Relaxed structures: Au8Al3 with Zn on 3 of 32 Au sites

The cell and atoms relaxed within their starting symmetry. The learned potential PET-MAD chose the sites of any additives.

The crystal (Al12Au29Zn3), relaxed in r2SCAN:
44
Lattice="7.7885 -0.0285 -0.0069 3.8702 6.717 0.045 3.8735 2.333 14.0008" pbc="T T T"
Al 3.882 6.686 0.101
Al 7.712 4.418 0.425
Au 6.436 6.792 0.716
Au 6.57 2.072 0.823
Au 10.309 4.422 1.089
Zn 9.011 2.267 1.952
Au 3.932 2.126 2.124
Au 5.665 4.458 2.112
Zn 8.918 6.433 2.21
Au 11.601 6.716 2.75
Al 6.342 2.308 3.57
Al 6.461 6.907 3.573
Al 10.407 4.312 3.699
Au 7.775 4.644 4.02
Au 8.827 2.085 4.596
Au 4.958 5.028 4.808
Au 9.557 6.694 4.835
Au 3.944 2.325 4.892
Au 6.466 2.343 6.303
Au 6.555 6.884 6.325
Au 10.408 4.425 6.439
Al 11.696 6.797 6.501
Al 7.813 4.523 6.745
Al 3.886 2.243 7.496
Au 8.99 2.245 7.738
Au 5.369 4.662 7.686
Au 9.019 6.601 7.774
Au 11.587 6.733 9.09
Au 5.863 2.248 9.207
Au 10.802 3.963 9.289
Au 7.884 4.41 9.484
Au 6.611 6.922 9.61
Al 9.025 2.17 10.471
Al 5.264 4.695 10.455
Al 9.129 6.703 10.505
Au 3.868 2.251 11.409
Au 6.809 2.868 11.756
Au 9.738 4.506 11.843
Au 11.515 6.83 11.859
Zn 6.415 6.759 12.239
Au 5.043 4.628 13.137
Au 8.886 6.869 13.252
Au 13.001 8.874 13.461
Al 7.735 4.554 13.558
